Relaxed structures from a DFT study of hexafluoroacetylacetone (enol) adsorbed on bare Ir(111)

They can include metastable forms and reference structures, such as a clean host or a free molecule. Learned potentials proposed many of the starting structures, and made any amorphous part.

A slab (C5F6H2Ir64O2), relaxed in r2SCAN+rVV10 with the first 32 atoms held:
79
Lattice="10.8437 0 0 -5.4218 9.3909 0 0 0 28" pbc="T T F"
Ir 0 1.565 5
Ir 2.711 1.565 5
Ir 5.422 1.565 5
Ir 8.133 1.565 5
Ir -1.355 3.913 5
Ir 1.355 3.913 5
Ir 4.066 3.913 5
Ir 6.777 3.913 5
Ir -2.711 6.261 5
Ir 0 6.261 5
Ir 2.711 6.261 5
Ir 5.422 6.261 5
Ir -4.066 8.608 5
Ir -1.355 8.608 5
Ir 1.355 8.608 5
Ir 4.066 8.608 5
Ir 1.355 0.783 7.213
Ir 4.066 0.783 7.213
Ir 6.777 0.783 7.213
Ir 9.488 0.783 7.213
Ir 0 3.13 7.213
Ir 2.711 3.13 7.213
Ir 5.422 3.13 7.213
Ir 8.133 3.13 7.213
Ir -1.355 5.478 7.213
Ir 1.355 5.478 7.213
Ir 4.066 5.478 7.213
Ir 6.777 5.478 7.213
Ir -2.711 7.826 7.213
Ir 0 7.826 7.213
Ir 2.711 7.826 7.213
Ir 5.422 7.826 7.213
Ir 1.357 2.349 9.383
Ir 4.075 2.344 9.382
Ir 6.783 2.349 9.389
Ir -1.356 2.358 9.384
Ir -2.696 4.71 9.398
Ir 0.005 4.707 9.401
Ir 2.716 4.695 9.381
Ir 5.436 4.696 9.386
Ir -4.044 7.036 9.396
Ir -1.343 7.031 9.415
Ir 1.344 7.029 9.41
Ir 4.069 7.042 9.395
Ir -5.415 9.385 9.377
Ir -2.696 9.378 9.394
Ir -0.013 9.369 9.429
Ir 2.681 9.372 9.423
Ir 2.704 1.593 11.547
Ir -1.357 3.883 11.547
Ir 2.773 6.244 11.544
Ir -4.117 8.634 11.539
Ir -0.008 1.567 11.554
Ir 5.436 1.596 11.56
Ir 8.136 1.572 11.563
Ir 1.376 3.879 11.551
Ir 4.085 3.904 11.554
Ir 6.782 3.922 11.564
Ir 5.438 6.255 11.556
Ir 1.368 8.613 11.606
Ir 4.066 8.618 11.562
Ir -1.411 8.659 11.573
Ir -2.718 6.297 11.688
Ir 0.076 6.194 11.762
C -2.058 6.97 13.615
O -1.751 8.325 13.558
C -0.827 6.144 13.725
C 0.503 6.69 13.779
O 0.768 8.061 13.9
H -0.142 8.475 13.94
H -0.955 5.143 14.129
F 2.781 6.268 14.338
F 1.387 4.609 14.521
C 1.51 5.94 14.635
F -4.176 7.435 14.596
C -3.052 6.725 14.746
F 7.461 5.426 14.845
F 1.315 6.255 15.922
F -2.504 7.087 15.924

A slab (C5F6H2Ir64O2), relaxed in rev-vdW-DF2 with the first 32 atoms held:
79
Lattice="10.9141 0 0 -5.4571 9.4519 0 0 0 28.182" pbc="T T F"
Ir 0 1.575 5.033
Ir 2.729 1.575 5.033
Ir 5.457 1.575 5.033
Ir 8.186 1.575 5.033
Ir -1.364 3.938 5.033
Ir 1.364 3.938 5.033
Ir 4.092 3.938 5.033
Ir 6.821 3.938 5.033
Ir -2.729 6.302 5.033
Ir 0 6.302 5.033
Ir 2.729 6.302 5.033
Ir 5.457 6.302 5.033
Ir -4.092 8.664 5.033
Ir -1.364 8.664 5.033
Ir 1.364 8.664 5.033
Ir 4.092 8.664 5.033
Ir 1.364 0.788 7.26
Ir 4.092 0.788 7.26
Ir 6.821 0.788 7.26
Ir 9.55 0.788 7.26
Ir 0 3.15 7.26
Ir 2.729 3.15 7.26
Ir 5.457 3.15 7.26
Ir 8.186 3.15 7.26
Ir -1.364 5.514 7.26
Ir 1.364 5.514 7.26
Ir 4.092 5.514 7.26
Ir 6.821 5.514 7.26
Ir -2.729 7.877 7.26
Ir 0 7.877 7.26
Ir 2.729 7.877 7.26
Ir 5.457 7.877 7.26
Ir -1.366 2.373 9.444
Ir 1.365 2.364 9.444
Ir 4.1 2.36 9.443
Ir 6.827 2.365 9.45
Ir 2.733 4.725 9.441
Ir 5.47 4.727 9.447
Ir -5.452 9.447 9.437
Ir -2.715 4.742 9.461
Ir 0.004 4.739 9.464
Ir -4.071 7.082 9.459
Ir -1.353 7.078 9.477
Ir 1.352 7.076 9.472
Ir 4.095 7.088 9.453
Ir -2.715 9.44 9.455
Ir -0.015 9.43 9.49
Ir 2.699 9.435 9.48
Ir -0.01 1.577 11.629
Ir 2.72 1.604 11.622
Ir 5.471 1.606 11.635
Ir 8.188 1.582 11.637
Ir -1.367 3.909 11.623
Ir 1.385 3.905 11.626
Ir 4.11 3.931 11.63
Ir 6.825 3.948 11.639
Ir 2.789 6.285 11.617
Ir 5.471 6.297 11.631
Ir -4.146 8.691 11.614
Ir -1.42 8.716 11.649
Ir 4.091 8.674 11.637
Ir 1.377 8.67 11.677
Ir 0.078 6.234 11.84
Ir -2.737 6.338 11.763
O -1.763 8.373 13.644
C -2.069 7.008 13.705
C -0.834 6.179 13.806
C 0.501 6.728 13.882
O 0.757 8.104 14.009
H -0.17 8.517 14.032
H -0.967 5.172 14.212
F 2.782 6.311 14.504
F 1.378 4.633 14.647
F -4.19 7.479 14.723
C 1.496 5.976 14.765
C -3.056 6.764 14.856
F 7.527 5.454 14.96
F -2.483 7.128 16.036
F 1.258 6.29 16.058

A slab (C5F6H2Ir64O2), relaxed in vdW-DF2 with the first 32 atoms held:
79
Lattice="11.2731 0 0 -5.6365 9.7628 0 0 0 29.1088" pbc="T T F"
Ir 0 1.627 5.198
Ir 2.818 1.627 5.198
Ir 5.637 1.627 5.198
Ir 8.455 1.627 5.198
Ir -1.409 4.068 5.198
Ir 1.409 4.068 5.198
Ir 4.227 4.068 5.198
Ir 7.045 4.068 5.198
Ir -2.818 6.509 5.198
Ir 0 6.509 5.198
Ir 2.818 6.509 5.198
Ir 5.637 6.509 5.198
Ir -4.227 8.949 5.198
Ir -1.409 8.949 5.198
Ir 1.409 8.949 5.198
Ir 4.227 8.949 5.198
Ir 1.409 0.814 7.499
Ir 4.227 0.814 7.499
Ir 7.045 0.814 7.499
Ir 9.864 0.814 7.499
Ir 0 3.254 7.499
Ir 2.818 3.254 7.499
Ir 5.637 3.254 7.499
Ir 8.455 3.254 7.499
Ir -1.409 5.695 7.499
Ir 1.409 5.695 7.499
Ir 4.227 5.695 7.499
Ir 7.045 5.695 7.499
Ir -2.818 8.136 7.499
Ir 0 8.136 7.499
Ir 2.818 8.136 7.499
Ir 5.637 8.136 7.499
Ir 4.232 2.438 9.75
Ir -1.411 2.457 9.747
Ir 2.817 4.884 9.748
Ir -5.629 9.758 9.741
Ir 1.409 2.445 9.753
Ir 7.047 2.443 9.751
Ir -2.805 4.903 9.767
Ir -0.001 4.903 9.776
Ir 5.646 4.883 9.751
Ir -4.206 7.315 9.765
Ir -1.407 7.31 9.782
Ir 1.378 7.303 9.797
Ir 4.223 7.321 9.761
Ir -2.8 9.746 9.774
Ir -0.029 9.73 9.804
Ir 2.796 9.753 9.752
Ir -0.015 1.628 12.008
Ir 8.454 1.629 12.015
Ir 2.806 1.662 12.006
Ir 5.655 1.654 12.014
Ir -1.415 4.032 11.993
Ir 1.429 4.038 12.006
Ir 4.245 4.06 12.013
Ir 7.046 4.075 12.018
Ir 2.873 6.501 12.007
Ir 5.644 6.501 12.01
Ir -4.294 8.98 11.99
Ir 1.433 8.964 12.014
Ir 4.214 8.963 12.012
Ir -1.45 8.998 12.066
Ir -2.839 6.538 12.157
Ir 0.1 6.441 12.316
O -1.861 8.556 14.089
C -2.163 7.184 14.165
C -0.938 6.322 14.312
H -1.122 5.295 14.601
C 0.367 6.839 14.602
H -0.217 8.653 14.777
O 0.627 8.152 14.916
F 1.216 4.619 15.079
F 2.665 6.298 15.117
F -4.328 7.683 15.146
C -3.185 6.952 15.3
F 7.732 5.628 15.405
C 1.363 5.955 15.366
F -2.635 7.313 16.513
F 1.156 6.096 16.712
